Relaxed structures from a DFT study of an adlayer of NO on Mo(111)

They can include metastable forms and reference structures, such as a clean host or a free molecule. Learned potentials proposed many of the starting structures, and made any amorphous part.

A slab (Mo84N19O19), relaxed in rev-vdW-DF2 with the first 42 atoms held:
122
Lattice="11.7814 0 0 -5.8907 10.203 0 0 0 27.5" pbc="T T F"
Mo 9.257 0.486 6
Mo 1.683 1.943 6
Mo 5.891 3.401 6
Mo -1.683 4.859 6
Mo 2.525 6.316 6
Mo 6.732 7.774 6
Mo -0.841 9.231 6
Mo 6.732 0.972 6.909
Mo -0.841 2.429 6.909
Mo 3.366 3.887 6.909
Mo 7.574 5.344 6.909
Mo 0 6.802 6.909
Mo 4.208 8.26 6.909
Mo -3.366 9.717 6.909
Mo 0 0 7.818
Mo 4.208 1.458 7.818
Mo 8.415 2.915 7.818
Mo 0.842 4.373 7.818
Mo 5.049 5.83 7.818
Mo -2.525 7.288 7.818
Mo 1.683 8.745 7.818
Mo 9.257 0.486 8.727
Mo 1.683 1.943 8.727
Mo 5.891 3.401 8.727
Mo -1.683 4.859 8.727
Mo 2.525 6.316 8.727
Mo 6.732 7.774 8.727
Mo -0.841 9.231 8.727
Mo 6.732 0.972 9.636
Mo -0.841 2.429 9.636
Mo 3.366 3.887 9.636
Mo 7.574 5.344 9.636
Mo 0 6.802 9.636
Mo 4.208 8.26 9.636
Mo -3.366 9.717 9.636
Mo 0 0 10.545
Mo 4.208 1.458 10.545
Mo 8.415 2.915 10.545
Mo 0.842 4.373 10.545
Mo 5.049 5.83 10.545
Mo -2.525 7.288 10.545
Mo 1.683 8.745 10.545
Mo -1.67 4.872 11.335
Mo 9.247 0.476 11.442
Mo 1.691 1.96 11.435
Mo 5.872 3.395 11.45
Mo 2.532 6.316 11.5
Mo 6.721 7.771 11.461
Mo -0.819 9.247 11.483
Mo -0.839 2.393 12.298
Mo 7.557 5.284 12.272
Mo 6.721 0.998 12.367
Mo 3.349 3.889 12.45
Mo 0.036 6.846 12.417
Mo 4.205 8.217 12.418
Mo -3.356 9.726 12.38
Mo 11.735 0.015 13.289
Mo 4.203 1.496 13.32
Mo 8.413 2.906 13.266
Mo 0.879 4.405 13.345
Mo 5.027 5.787 13.337
Mo -2.498 7.367 13.261
Mo 1.713 8.762 13.296
Mo -1.665 4.813 13.834
Mo 1.534 1.944 14.147
Mo 6.814 7.576 14.075
Mo 9.346 0.533 14.187
Mo 5.848 3.423 14.313
Mo -0.837 9.348 14.409
Mo 2.438 6.275 14.49
Mo 7.828 5.306 14.918
Mo 6.948 1.165 15.021
Mo -0.898 2.668 15.083
Mo -3.609 9.716 15.065
Mo -0.281 6.644 15.208
Mo 4.467 8.245 15.246
Mo 3.336 3.665 15.285
N -1.961 5.435 15.798
N 6.536 8.594 15.882
Mo 1.762 8.856 15.971
N 3.539 9.856 16.049
N 1.91 1.339 16.053
N 3.584 5.518 16.055
N -0.203 8.425 16.102
N -1.957 10.012 16.087
N 5.156 3.764 16.299
N 1.472 6.625 16.287
O -1.472 4.257 16.528
Mo 0.213 0.373 16.621
Mo 5.578 5.817 16.567
O 2.919 2.083 16.702
N 7.395 4.755 16.709
Mo -2.85 7.116 16.725
Mo 0.776 4.694 16.802
Mo 4.986 1.311 16.878
O -2.779 9.204 16.936
N 7.271 1.016 17.024
N -0.463 2.263 17.035
O 2.867 4.718 17.029
O 6.949 7.618 16.952
O 9.889 0.34 17.139
O -0.835 7.655 17.053
N 4.406 7.719 17.145
Mo 9.056 2.384 17.224
O 1.802 7.393 17.352
O 5.22 3.114 17.52
O 7.772 3.937 17.639
O 1.594 10.026 17.643
O 0.281 3.029 17.842
O 4.229 8.116 18.25
N -5.189 10.197 18.327
N 0.468 5.46 18.425
N 5.372 5.701 18.385
N -2.857 6.446 18.394
N 5.017 0.478 18.47
N 9.364 2.231 18.988
O -2.892 5.929 19.45
O -4.773 9.973 19.402
O 5.227 5.771 19.535
O 0.272 5.919 19.482
O -0.823 10.063 19.465
O 9.659 2.037 20.104

A slab (Mo84N19O19), relaxed in rev-vdW-DF2 with the first 42 atoms held:
122
Lattice="11.7814 0 0 -5.8907 10.203 0 0 0 27.5" pbc="T T F"
Mo 9.257 0.486 6
Mo 1.683 1.943 6
Mo 5.891 3.401 6
Mo -1.683 4.859 6
Mo 2.525 6.316 6
Mo 6.732 7.774 6
Mo -0.841 9.231 6
Mo 6.732 0.972 6.909
Mo -0.841 2.429 6.909
Mo 3.366 3.887 6.909
Mo 7.574 5.344 6.909
Mo 0 6.802 6.909
Mo 4.208 8.26 6.909
Mo -3.366 9.717 6.909
Mo 0 0 7.818
Mo 4.208 1.458 7.818
Mo 8.415 2.915 7.818
Mo 0.842 4.373 7.818
Mo 5.049 5.83 7.818
Mo -2.525 7.288 7.818
Mo 1.683 8.745 7.818
Mo 9.257 0.486 8.727
Mo 1.683 1.943 8.727
Mo 5.891 3.401 8.727
Mo -1.683 4.859 8.727
Mo 2.525 6.316 8.727
Mo 6.732 7.774 8.727
Mo -0.841 9.231 8.727
Mo 6.732 0.972 9.636
Mo -0.841 2.429 9.636
Mo 3.366 3.887 9.636
Mo 7.574 5.344 9.636
Mo 0 6.802 9.636
Mo 4.208 8.26 9.636
Mo -3.366 9.717 9.636
Mo 0 0 10.545
Mo 4.208 1.458 10.545
Mo 8.415 2.915 10.545
Mo 0.842 4.373 10.545
Mo 5.049 5.83 10.545
Mo -2.525 7.288 10.545
Mo 1.683 8.745 10.545
Mo -1.673 4.874 11.335
Mo 9.251 0.467 11.447
Mo 1.706 1.96 11.437
Mo 5.87 3.385 11.466
Mo 2.527 6.326 11.515
Mo 6.707 7.758 11.459
Mo -0.807 9.242 11.49
Mo -0.817 2.44 12.27
Mo 7.549 5.282 12.277
Mo 6.741 0.974 12.39
Mo 0.044 6.842 12.39
Mo 4.186 8.21 12.425
Mo -3.356 9.722 12.37
Mo 3.348 3.88 12.456
Mo -2.527 7.357 13.225
Mo 11.779 -0.001 13.25
Mo 8.409 2.913 13.27
Mo 4.25 1.453 13.357
Mo 0.874 4.416 13.35
Mo 5.002 5.791 13.361
Mo 1.677 8.74 13.413
Mo -1.668 4.867 13.849
Mo 9.452 0.632 14.065
Mo 1.531 1.933 14.125
Mo 6.771 7.566 14.077
Mo 5.843 3.361 14.348
Mo -0.849 9.285 14.331
Mo 2.389 6.309 14.528
Mo 7.756 5.284 14.918
Mo 7.094 0.949 15.103
Mo -0.91 2.72 15.058
Mo -3.61 9.689 15.077
Mo -0.325 6.759 15.184
Mo 3.303 3.635 15.278
Mo 4.342 8.339 15.28
N -2.053 5.445 15.775
N 6.461 8.593 15.848
N 3.097 9.947 15.854
N 1.895 1.288 16.014
N 3.513 5.494 16.062
N -1.897 9.89 16.079
N 5.122 3.753 16.281
N 1.428 6.675 16.325
Mo 1.467 8.771 16.32
Mo 0.074 0.379 16.492
O -1.522 4.3 16.508
Mo 5.496 5.824 16.564
O 2.897 2.026 16.669
N 7.319 4.798 16.735
Mo 0.695 4.702 16.797
Mo -2.956 7.085 16.764
N -0.979 7.588 16.809
O 9.681 0.391 16.932
Mo 5.022 1.224 16.907
O 6.827 7.646 16.946
O -2.825 9.168 16.941
N -0.56 2.263 16.992
O 2.791 4.685 17.017
N 7.208 1.107 17.169
Mo 8.963 2.422 17.212
N 4.276 7.918 17.154
O 5.146 3.066 17.474
O 1.87 7.213 17.522
O -0.329 8.389 17.536
O 7.716 3.984 17.675
O 0.198 3.015 17.803
O 1.553 10.103 17.821
N -5.4 10.199 18.227
O 4.192 8.236 18.29
N 0.389 5.394 18.45
N 5.244 5.723 18.369
N -2.964 6.456 18.455
N 4.864 0.583 18.583
N 9.3 2.197 18.962
O -5.033 9.997 19.322
O 0.152 5.737 19.543
O 5.08 5.748 19.521
O -2.99 5.978 19.529
O 4.794 0.126 19.657
O 9.574 1.948 20.072

A slab (Mo84N19O19), relaxed in rev-vdW-DF2 with the first 42 atoms held:
122
Lattice="11.7814 0 0 -5.8907 10.203 0 0 0 27.5" pbc="T T F"
Mo 9.257 0.486 6
Mo 1.683 1.943 6
Mo 5.891 3.401 6
Mo -1.683 4.859 6
Mo 2.525 6.316 6
Mo 6.732 7.774 6
Mo -0.841 9.231 6
Mo 6.732 0.972 6.909
Mo -0.841 2.429 6.909
Mo 3.366 3.887 6.909
Mo 7.574 5.344 6.909
Mo 0 6.802 6.909
Mo 4.208 8.26 6.909
Mo -3.366 9.717 6.909
Mo 0 0 7.818
Mo 4.208 1.458 7.818
Mo 8.415 2.915 7.818
Mo 0.842 4.373 7.818
Mo 5.049 5.83 7.818
Mo -2.525 7.288 7.818
Mo 1.683 8.745 7.818
Mo 9.257 0.486 8.727
Mo 1.683 1.943 8.727
Mo 5.891 3.401 8.727
Mo -1.683 4.859 8.727
Mo 2.525 6.316 8.727
Mo 6.732 7.774 8.727
Mo -0.841 9.231 8.727
Mo 6.732 0.972 9.636
Mo -0.841 2.429 9.636
Mo 3.366 3.887 9.636
Mo 7.574 5.344 9.636
Mo 0 6.802 9.636
Mo 4.208 8.26 9.636
Mo -3.366 9.717 9.636
Mo 0 0 10.545
Mo 4.208 1.458 10.545
Mo 8.415 2.915 10.545
Mo 0.842 4.373 10.545
Mo 5.049 5.83 10.545
Mo -2.525 7.288 10.545
Mo 1.683 8.745 10.545
Mo -1.663 4.865 11.339
Mo 1.687 1.962 11.436
Mo 9.249 0.468 11.461
Mo 5.865 3.396 11.451
Mo 2.536 6.318 11.492
Mo 6.704 7.771 11.463
Mo -0.813 9.24 11.473
Mo 6.748 0.979 12.35
Mo 7.561 5.285 12.274
Mo -0.868 2.398 12.363
Mo 0.039 6.826 12.357
Mo 4.185 8.24 12.405
Mo -3.375 9.722 12.352
Mo 3.365 3.885 12.466
Mo 8.405 2.909 13.235
Mo -2.537 7.337 13.21
Mo 11.715 0.036 13.292
Mo 4.244 1.468 13.319
Mo 0.882 4.408 13.347
Mo 5.026 5.796 13.362
Mo 1.722 8.736 13.351
Mo -1.668 4.868 13.867
Mo 1.574 1.947 14.1
Mo 6.8 7.561 14.068
Mo 5.906 3.424 14.328
Mo -0.846 9.262 14.252
Mo 9.332 0.531 14.389
Mo 2.436 6.278 14.459
Mo 6.818 0.961 14.975
Mo 7.816 5.271 14.958
Mo -3.571 9.687 15.022
Mo -0.282 6.785 15.088
Mo -0.896 2.821 15.235
Mo 4.402 8.329 15.17
Mo 3.397 3.646 15.302
N -1.953 5.489 15.812
N 6.458 8.665 15.815
N 2 1.276 15.957
N 9.203 1.934 16.029
N 3.568 5.524 16.034
Mo 1.602 8.705 16.1
N -1.881 9.898 16.059
N 5.265 3.88 16.3
N 1.477 6.671 16.292
Mo 0.13 0.483 16.387
O 9.751 0.692 16.485
O -1.387 4.437 16.608
Mo 5.495 5.986 16.596
O 2.933 2.049 16.672
N -0.964 7.62 16.709
Mo 0.751 4.825 16.85
Mo -2.989 7.129 16.797
Mo 4.92 1.217 16.94
N 0.011 2.437 16.912
N 7.438 5.31 16.915
O -2.838 9.174 16.907
N 6.926 0.725 16.971
O 2.856 4.726 17.015
O 6.777 7.788 16.957
N 4.064 8.378 17.035
Mo 7.672 2.744 17.149
O 1.939 7.268 17.447
O -0.266 8.403 17.4
O 5.547 3.109 17.48
O 1.66 9.954 17.669
O 0.579 3.05 17.878
O 7.848 4.507 17.938
N 0.431 0.102 18.157
O 4.065 8.62 18.189
N 5.095 5.967 18.365
N 0.399 5.525 18.479
N 4.803 0.509 18.597
N -2.884 6.824 18.578
N 8.346 2.056 18.677
O -5.144 10.115 19.269
O 4.835 5.997 19.506
O 8.885 1.603 19.611
O 0.088 5.869 19.558
O -1.143 10.187 19.642
O -2.836 6.667 19.735

A slab (Mo84N21O21), relaxed in rev-vdW-DF2 with the first 42 atoms held:
126
Lattice="11.7814 0 0 -5.8907 10.203 0 0 0 27.5" pbc="T T F"
Mo 9.257 0.486 6
Mo 1.683 1.943 6
Mo 5.891 3.401 6
Mo -1.683 4.859 6
Mo 2.525 6.316 6
Mo 6.732 7.774 6
Mo -0.841 9.231 6
Mo 6.732 0.972 6.909
Mo -0.841 2.429 6.909
Mo 3.366 3.887 6.909
Mo 7.574 5.344 6.909
Mo 0 6.802 6.909
Mo 4.208 8.26 6.909
Mo -3.366 9.717 6.909
Mo 0 0 7.818
Mo 4.208 1.458 7.818
Mo 8.415 2.915 7.818
Mo 0.842 4.373 7.818
Mo 5.049 5.83 7.818
Mo -2.525 7.288 7.818
Mo 1.683 8.745 7.818
Mo 9.257 0.486 8.727
Mo 1.683 1.943 8.727
Mo 5.891 3.401 8.727
Mo -1.683 4.859 8.727
Mo 2.525 6.316 8.727
Mo 6.732 7.774 8.727
Mo -0.841 9.231 8.727
Mo 6.732 0.972 9.636
Mo -0.841 2.429 9.636
Mo 3.366 3.887 9.636
Mo 7.574 5.344 9.636
Mo 0 6.802 9.636
Mo 4.208 8.26 9.636
Mo -3.366 9.717 9.636
Mo 0 0 10.545
Mo 4.208 1.458 10.545
Mo 8.415 2.915 10.545
Mo 0.842 4.373 10.545
Mo 5.049 5.83 10.545
Mo -2.525 7.288 10.545
Mo 1.683 8.745 10.545
Mo 5.881 3.399 11.443
Mo 2.518 6.321 11.359
Mo 6.741 7.787 11.44
Mo 9.235 0.489 11.481
Mo 1.662 1.928 11.489
Mo -1.681 4.848 11.452
Mo -0.843 9.242 11.48
Mo 3.342 3.872 12.318
Mo 7.596 5.353 12.307
Mo 4.23 8.265 12.324
Mo 6.74 0.95 12.404
Mo -0.844 2.43 12.421
Mo -0.026 6.819 12.387
Mo -3.366 9.736 12.393
Mo 4.199 1.443 13.338
Mo 8.357 2.935 13.32
Mo 0.751 4.359 13.293
Mo 5.067 5.856 13.288
Mo -2.498 7.257 13.284
Mo 1.662 8.757 13.369
Mo 5.857 10.201 13.35
Mo 2.479 6.332 13.899
Mo 5.819 3.333 14.145
Mo 9.275 0.345 14.165
Mo 6.768 7.867 14.186
Mo 1.722 1.946 14.345
Mo -1.625 4.935 14.299
Mo -0.858 9.226 14.263
Mo 3.31 4.061 14.85
Mo 7.394 5.411 14.899
Mo -3.387 9.722 15.036
Mo -1.128 2.441 15.127
Mo 4.219 7.962 15.127
N 5.634 6.441 15.213
Mo 6.85 1.074 15.251
Mo 0.331 6.665 15.407
N 2.226 5.667 15.824
N 8.937 1.376 15.953
N 5.662 2.538 16.064
N 2.101 3.093 16.098
O -4.377 8.245 16.087
N -0.614 8.318 16.087
N -1.746 4.144 16.233
Mo -2.479 7.399 16.326
N 1.529 0.61 16.395
Mo 8.238 3.312 16.493
O 3.153 6.477 16.541
Mo 5.517 10.121 16.661
Mo 4.158 1.243 16.757
O 3.353 3.131 16.783
N 7.807 5.519 16.81
N -0.353 1.95 16.852
Mo 0.797 4.361 16.937
Mo 2.163 8.98 16.852
O 6.128 3.504 16.98
N 4.604 8.286 17.005
O 9.347 0.455 17.052
O 0.049 8.845 17.141
N 7.011 0.549 17.229
Mo 5.054 5.501 17.207
O 2.176 1.115 17.413
O -1.177 4.579 17.385
N 0.473 6.451 17.405
N -2.427 9.253 17.421
O 0.136 2.561 17.844
O 6.96 5.74 17.812
O 4.926 7.412 17.927
N -2.343 6.797 18.065
O 7.078 1.083 18.305
N 8.592 3.138 18.289
O -3.082 9.267 18.426
N 4.562 1.275 18.506
O 0.234 6.843 18.505
N 5.836 9.984 18.466
N 1.503 4.627 18.579
N 2.427 8.58 18.598
N 4.628 4.86 18.825
O -2.382 6.569 19.205
O 8.9 3.067 19.413
O 5.971 9.896 19.616
O 4.75 1.167 19.658
O 1.752 4.912 19.683
O 2.703 8.301 19.701
O 4.483 4.415 19.904

A slab (Mo84N21O21), relaxed in rev-vdW-DF2 with the first 42 atoms held:
126
Lattice="11.7814 0 0 -5.8907 10.203 0 0 0 27.5" pbc="T T F"
Mo 9.257 0.486 6
Mo 1.683 1.943 6
Mo 5.891 3.401 6
Mo -1.683 4.859 6
Mo 2.525 6.316 6
Mo 6.732 7.774 6
Mo -0.841 9.231 6
Mo 6.732 0.972 6.909
Mo -0.841 2.429 6.909
Mo 3.366 3.887 6.909
Mo 7.574 5.344 6.909
Mo 0 6.802 6.909
Mo 4.208 8.26 6.909
Mo -3.366 9.717 6.909
Mo 0 0 7.818
Mo 4.208 1.458 7.818
Mo 8.415 2.915 7.818
Mo 0.842 4.373 7.818
Mo 5.049 5.83 7.818
Mo -2.525 7.288 7.818
Mo 1.683 8.745 7.818
Mo 9.257 0.486 8.727
Mo 1.683 1.943 8.727
Mo 5.891 3.401 8.727
Mo -1.683 4.859 8.727
Mo 2.525 6.316 8.727
Mo 6.732 7.774 8.727
Mo -0.841 9.231 8.727
Mo 6.732 0.972 9.636
Mo -0.841 2.429 9.636
Mo 3.366 3.887 9.636
Mo 7.574 5.344 9.636
Mo 0 6.802 9.636
Mo 4.208 8.26 9.636
Mo -3.366 9.717 9.636
Mo 0 0 10.545
Mo 4.208 1.458 10.545
Mo 8.415 2.915 10.545
Mo 0.842 4.373 10.545
Mo 5.049 5.83 10.545
Mo -2.525 7.288 10.545
Mo 1.683 8.745 10.545
Mo 6.74 7.778 11.405
Mo 9.232 0.51 11.451
Mo 1.692 1.943 11.476
Mo 5.883 3.38 11.49
Mo -1.691 4.867 11.451
Mo 2.521 6.304 11.455
Mo -0.85 9.249 11.485
Mo 4.22 8.283 12.246
Mo -0.845 2.431 12.331
Mo 6.707 0.975 12.413
Mo 3.372 3.867 12.389
Mo 7.56 5.335 12.374
Mo 0.03 6.849 12.375
Mo -3.33 9.703 12.414
Mo 0.007 0.016 13.282
Mo 8.349 2.945 13.341
Mo 0.784 4.344 13.284
Mo 5.05 5.764 13.307
Mo -2.564 7.321 13.303
Mo 1.688 8.786 13.315
Mo 4.17 1.417 13.391
Mo 6.675 7.749 14.029
Mo 2.642 6.399 14.075
Mo 9.284 0.491 14.15
Mo 1.68 1.822 14.188
Mo -1.619 5.088 14.153
Mo -0.822 9.203 14.296
Mo 5.763 3.376 14.363
Mo 4.256 8.425 14.825
Mo -0.978 2.619 15.134
N 9.06 3.719 15.119
Mo 3.051 3.984 15.12
Mo 0.271 6.688 15.074
Mo 6.71 0.875 15.246
N 0.958 3.488 15.192
Mo 7.584 5.278 15.17
Mo -3.457 9.476 15.354
N 6.742 6.966 15.898
N 8.707 1.232 16.004
N 2.01 5.7 16.01
N 1.308 0.847 16.1
N -0.677 8.18 16.098
N 5.718 2.416 16.22
O -0.933 5.408 16.191
Mo 4.964 6.093 16.355
Mo 3.903 1.515 16.486
Mo -2.265 6.989 16.496
Mo 11.253 0.181 16.651
Mo 8.049 2.99 16.746
O -4.219 7.827 16.652
O 3.517 3.436 16.817
O 2.821 6.521 16.839
N 4.542 8.441 16.801
O 0.431 7.789 16.905
Mo 2.316 8.713 16.86
O 1.893 1.628 17.038
N -0.738 2.183 17.006
N 6.706 0.025 17.082
O 9.131 0.395 17.092
N 8.022 5.189 17.193
N -2.795 9.672 17.242
Mo 0.688 4.521 17.323
O 6.247 2.931 17.42
O 4.976 7.569 17.718
N 5.072 5.099 17.898
O -0.402 2.895 18.029
O 6.356 0.244 18.218
O 7.474 5.566 18.215
N 4.208 1.325 18.297
N -2.11 7.116 18.292
O -3.229 9.509 18.345
N 8.76 3.157 18.415
N 5.785 10.18 18.42
N 1.911 3.932 18.573
N 2.55 8.569 18.639
N 0.412 5.668 18.712
O 4.923 4.758 19.006
O 4.099 1.142 19.438
O 9.041 3.399 19.527
O 2.449 3.599 19.547
O -2.144 7.26 19.454
O -5.822 10.117 19.571
O 0.413 6.358 19.657
O 2.761 8.513 19.788

A slab (Mo84N21O21), relaxed in rev-vdW-DF2 with the first 42 atoms held:
126
Lattice="11.7814 0 0 -5.8907 10.203 0 0 0 27.5" pbc="T T F"
Mo 9.257 0.486 6
Mo 1.683 1.943 6
Mo 5.891 3.401 6
Mo -1.683 4.859 6
Mo 2.525 6.316 6
Mo 6.732 7.774 6
Mo -0.841 9.231 6
Mo 6.732 0.972 6.909
Mo -0.841 2.429 6.909
Mo 3.366 3.887 6.909
Mo 7.574 5.344 6.909
Mo 0 6.802 6.909
Mo 4.208 8.26 6.909
Mo -3.366 9.717 6.909
Mo 0 0 7.818
Mo 4.208 1.458 7.818
Mo 8.415 2.915 7.818
Mo 0.842 4.373 7.818
Mo 5.049 5.83 7.818
Mo -2.525 7.288 7.818
Mo 1.683 8.745 7.818
Mo 9.257 0.486 8.727
Mo 1.683 1.943 8.727
Mo 5.891 3.401 8.727
Mo -1.683 4.859 8.727
Mo 2.525 6.316 8.727
Mo 6.732 7.774 8.727
Mo -0.841 9.231 8.727
Mo 6.732 0.972 9.636
Mo -0.841 2.429 9.636
Mo 3.366 3.887 9.636
Mo 7.574 5.344 9.636
Mo 0 6.802 9.636
Mo 4.208 8.26 9.636
Mo -3.366 9.717 9.636
Mo 0 0 10.545
Mo 4.208 1.458 10.545
Mo 8.415 2.915 10.545
Mo 0.842 4.373 10.545
Mo 5.049 5.83 10.545
Mo -2.525 7.288 10.545
Mo 1.683 8.745 10.545
Mo 9.254 0.484 11.447
Mo 2.495 6.319 11.446
Mo 6.737 7.773 11.434
Mo 1.666 1.952 11.493
Mo 5.847 3.381 11.456
Mo -1.687 4.837 11.451
Mo -0.855 9.24 11.503
Mo 7.525 5.348 12.297
Mo -0.022 6.814 12.337
Mo 4.226 8.266 12.324
Mo 6.744 0.957 12.362
Mo -0.808 2.42 12.372
Mo 3.329 3.877 12.389
Mo -3.335 9.71 12.416
Mo 0.049 0.001 13.293
Mo 4.094 1.463 13.337
Mo 8.339 2.889 13.304
Mo 4.957 5.843 13.288
Mo -2.501 7.198 13.342
Mo 0.748 4.273 13.364
Mo 1.682 8.781 13.375
Mo 9.434 0.485 14.032
Mo 2.448 6.4 14.115
Mo 5.888 3.256 14.179
Mo -1.9 4.724 14.182
Mo 6.728 7.86 14.157
Mo -0.68 9.431 14.406
Mo 1.682 1.762 14.593
Mo 7.228 5.378 14.852
Mo 3.183 4.01 14.969
Mo -0.209 6.578 14.958
N 5.293 1.493 15.083
N 1.353 5.054 15.128
Mo 4.192 8.181 15.083
Mo -3.167 9.412 15.085
Mo -0.987 2.404 15.168
N 5.535 6.566 15.172
N -1.81 7.873 15.252
N 2.503 9.427 15.251
Mo 7.217 0.914 15.434
O 6.066 4.112 16.086
O 3.099 6.763 16.133
O -4.517 8.312 16.143
N -1.812 4.015 16.23
N 2.171 2.977 16.306
N 1.972 0.533 16.376
O 0.091 9.637 16.36
Mo 8.065 3.416 16.515
Mo 5.914 10.159 16.556
O 3.552 2.852 16.657
N 7.944 5.605 16.73
Mo 1.589 8.181 16.704
Mo 4.493 0.861 16.822
N -0.323 1.916 16.927
N 0.381 6.56 16.896
O 4.677 8.714 16.858
Mo 0.701 4.367 17.012
N 8.125 1.349 17.09
Mo 5.005 5.805 17.178
O -1.276 4.651 17.318
O 2.667 0.801 17.539
Mo -3.161 7.394 17.502
O 7.022 6.015 17.735
O -0.021 7.421 17.819
O 0.045 2.605 17.96
O 8.687 0.922 18.073
N 5.377 1.317 18.331
N 2.266 8.568 18.334
N 8.102 3.549 18.351
N -5.705 10.2 18.402
N 4.585 4.593 18.47
N 1.47 4.928 18.539
N 4.767 6.967 18.583
N -2.189 6.573 18.825
N -3.16 8.697 18.836
O 6.043 1.426 19.303
O 4.376 3.815 19.317
O 0.179 0.206 19.546
O 8.154 3.667 19.507
O 1.943 5.361 19.528
O 2.491 8.695 19.483
O 4.93 7.504 19.605
O -1.688 6.141 19.783
O -3.15 9.229 19.88

A slab (Mo84N21O21), relaxed in rev-vdW-DF2 with the first 42 atoms held:
126
Lattice="11.7814 0 0 -5.8907 10.203 0 0 0 27.5" pbc="T T F"
Mo 9.257 0.486 6
Mo 1.683 1.943 6
Mo 5.891 3.401 6
Mo -1.683 4.859 6
Mo 2.525 6.316 6
Mo 6.732 7.774 6
Mo -0.841 9.231 6
Mo 6.732 0.972 6.909
Mo -0.841 2.429 6.909
Mo 3.366 3.887 6.909
Mo 7.574 5.344 6.909
Mo 0 6.802 6.909
Mo 4.208 8.26 6.909
Mo -3.366 9.717 6.909
Mo 0 0 7.818
Mo 4.208 1.458 7.818
Mo 8.415 2.915 7.818
Mo 0.842 4.373 7.818
Mo 5.049 5.83 7.818
Mo -2.525 7.288 7.818
Mo 1.683 8.745 7.818
Mo 9.257 0.486 8.727
Mo 1.683 1.943 8.727
Mo 5.891 3.401 8.727
Mo -1.683 4.859 8.727
Mo 2.525 6.316 8.727
Mo 6.732 7.774 8.727
Mo -0.841 9.231 8.727
Mo 6.732 0.972 9.636
Mo -0.841 2.429 9.636
Mo 3.366 3.887 9.636
Mo 7.574 5.344 9.636
Mo 0 6.802 9.636
Mo 4.208 8.26 9.636
Mo -3.366 9.717 9.636
Mo 0 0 10.545
Mo 4.208 1.458 10.545
Mo 8.415 2.915 10.545
Mo 0.842 4.373 10.545
Mo 5.049 5.83 10.545
Mo -2.525 7.288 10.545
Mo 1.683 8.745 10.545
Mo 5.89 3.4 11.443
Mo 6.733 7.784 11.392
Mo 9.247 0.487 11.461
Mo 1.682 1.943 11.487
Mo -1.665 4.855 11.468
Mo 2.514 6.308 11.474
Mo -0.839 9.24 11.461
Mo 7.615 5.381 12.303
Mo 6.718 0.982 12.351
Mo -0.828 2.413 12.396
Mo 3.347 3.875 12.387
Mo 0.012 6.814 12.359
Mo 4.17 8.264 12.36
Mo -3.35 9.751 12.379
Mo 11.754 0.005 13.316
Mo 4.172 1.433 13.33
Mo 8.428 2.914 13.285
Mo 0.838 4.327 13.339
Mo 5.013 5.812 13.273
Mo -2.499 7.274 13.3
Mo 1.676 8.725 13.309
Mo 6.732 7.833 13.932
Mo 5.984 3.539 14.031
Mo 9.207 0.46 14.216
Mo -1.653 4.848 14.185
Mo -0.897 9.269 14.232
Mo 1.706 1.906 14.318
Mo 2.564 6.279 14.262
Mo 6.61 1.135 15.111
Mo -0.94 2.327 15.146
Mo 7.565 5.556 15.069
Mo 0.049 6.783 15.072
Mo -3.499 9.634 15.116
Mo 3.503 3.683 15.247
Mo 4.305 8.092 15.22
N 5.346 2.724 15.834
N 6.34 7.125 15.795
Mo 1.545 8.976 16.02
N 3.347 9.734 16.04
N -1.874 3.934 16.052
N 2.502 5.228 16.078
N -0.717 8.406 16.096
N 1.464 0.916 16.239
Mo 8.108 3.172 16.361
Mo 0.745 4.231 16.414
Mo -2.392 7.416 16.454
Mo 4.016 1.229 16.603
O -4.693 8.155 16.557
Mo 5.106 5.696 16.673
Mo 5.81 9.976 16.715
O 5.98 3.601 16.83
N 0.514 6.265 16.944
N 7.118 1.006 16.985
N 7.956 5.39 16.978
O 9.735 0.103 17.147
N -0.594 2.036 17.104
O -1.227 4.543 17.057
O 3.15 5.712 17.166
N 4.427 7.77 17.172
O -0.077 8.957 17.172
N -2.676 9.366 17.22
O 2.103 1.426 17.316
N 3.576 3.162 17.276
O 0.702 6.617 18.079
N 2.083 8.58 18.125
O 7 0.97 18.183
O -1.025 2.246 18.199
N 8.389 3.098 18.16
N 1.073 3.872 18.161
O 7.748 5.63 18.159
N -1.946 7.045 18.175
N 4.562 0.97 18.338
O 3.912 8.003 18.267
O -3.276 9.371 18.292
O 3.597 3.506 18.419
N 5.408 5.83 18.465
N -5.709 10.008 18.501
O 1.761 8.986 19.15
O 8.373 3.166 19.322
O 1.128 3.651 19.306
O -1.688 6.89 19.303
O 4.576 0.791 19.486
O 5.396 5.939 19.623
O -5.68 10.045 19.666
